Crystal record: BaCa2I5Br (Cm)

This crystal was derived from BaCa2Br6 (P-31m; itself a constructed crystal) by replacing 83.3% of the Br by I in an ordered pattern.

The geometry is from r2SCAN (our DFT code, 500 eV cutoff) under symmetry constraints. Single-point runs followed with the hybrid HSE06 (VASP). Values from PBEsol (our DFT code) follow a separate relaxation.

Computing times, on virtual CPUs of a shared AMD EPYC server
Method | k-points | One run
r2SCAN (our DFT code) | 4×4×4 | 2.3 min on 1 CPU
PBEsol (our DFT code) | 4×4×4 | 86 s on 1 CPU
r2SCAN+D4 (our DFT code) | 4×4×4 | 86 s on 1 CPU
HSE06 (VASP) | 2×2×2 | not given
One run is the wall time to compute the 9-atom cell from scratch, at fixed geometry with those k-points, plus any analysis of its bands, orbitals and charges, which differs between methods.

Spin-orbit coupling is left out of the properties listed below, though the crystal holds I. The formation energy's elemental references include the Br2 molecule and the I2 molecule.

The crystal is monoclinic (Cm). Its primitive cell in POSCAR format:
BaCa2I5Br
1.0
0.0794 3.9718 -6.8064
0.0794 3.9718 6.8064
7.4101 0.1476 0
Ca I Br Ba
2 5 1 1
Direct
0.3337 0.6591 0.504
0.6591 0.3337 0.504
0.3498 0.0037 0.2708
0.6256 0.9888 0.7506
0.0037 0.3498 0.2708
0.9888 0.6256 0.7506
0.6534 0.6534 0.2519
0.3629 0.3629 0.7201
0.023 0.023 0.9771

Property | Method and value
Band gap (eV) | r2SCAN gives 4.36, HSE06 gives 4.99, PBEsol gives 3.77
Formation energy (eV/atom) | r2SCAN gives −2.134, PBEsol gives −1.921
Volume per atom (Å³) | r2SCAN gives 44.50, PBEsol gives 42.31
Bulk modulus (GPa) | PBEsol gives 15
Mean electronic permittivity | r2SCAN gives 3.30, PBEsol gives 3.69
Shear modulus (GPa) | PBEsol gives 6

In r2SCAN the gap is nearly direct; the valence edge is mainly I p; the conduction edge is mainly Ba d and Ca d.

At 0 K, r2SCAN finds a vibration that is very soft or unstable.